Relaxed surfaces of Ag2HgSnTe3S (Cm)

Miller indices refer to the conventional cell with roughly a = 8.7 Å, b = 8.9 Å, c = 7.7 Å, beta = 124.2°. A slab's termination, or an adsorbate's site, needn't be the most stable one. Unless it was free, the lattice is the bulk crystal's, which may come from another functional.

A (11-1) slab (12 Ag, 6 Hg, 6 S, 6 Sn and 18 Te atoms), relaxed in r2SCAN+rVV10 with the first 24 atoms held:
48
Lattice="7.6614 0 0 2.6459 11.4511 0 0 0 31.1564" pbc="T T F"
Ag 7.717 5.393 11.881
Ag 5.209 11.118 11.881
Te 2.671 4.657 12.281
Te 7.825 10.383 12.281
Hg 6.328 1.453 12.785
Hg 3.82 7.179 12.785
S 1.194 0.768 13.643
S 6.348 6.493 13.643
Ag 2.563 2.729 14.329
Ag 7.717 8.454 14.329
Te 5.179 2.499 15.135
Te 2.671 8.225 15.135
Sn 6.369 4.971 15.546
Sn 3.862 10.697 15.546
Te 1.387 4.457 16.189
Te 6.54 10.183 16.189
Ag 5.071 0.926 17.466
Ag 2.563 6.652 17.466
Te 7.687 0.19 17.867
Te 5.179 5.916 17.867
Hg 1.174 2.712 18.371
Hg 6.328 8.438 18.371
S 3.702 2.026 19.228
S 8.856 7.752 19.228
S 3.92 5.172 7.997
S 9.011 10.478 8.06
Hg 4.342 0.117 8.679
Ag 7.21 1.077 9.092
Ag 5.292 6.835 9.165
Te 7.963 6.705 9.338
Te 2.296 1.472 9.576
Sn 3.82 3.87 9.901
Sn 9.039 9.042 10.136
Te 6.477 3.163 10.611
Te 4.126 8.877 10.596
Ag 4.713 4.155 19.993
Ag 2.368 9.808 19.998
Te 7.515 3.914 20.548
Te 5.122 9.623 20.591
Sn 9.031 6.175 21.095
Sn 3.725 0.613 21.238
Te 6.511 0.356 21.762
Te 3.761 5.444 22.175
Ag 5.504 7.492 22.175
Ag 1.078 2.429 22.346
Hg 8.543 9.435 22.755
Te 7.82 7.015 23.528
Te 2.886 1.182 23.743
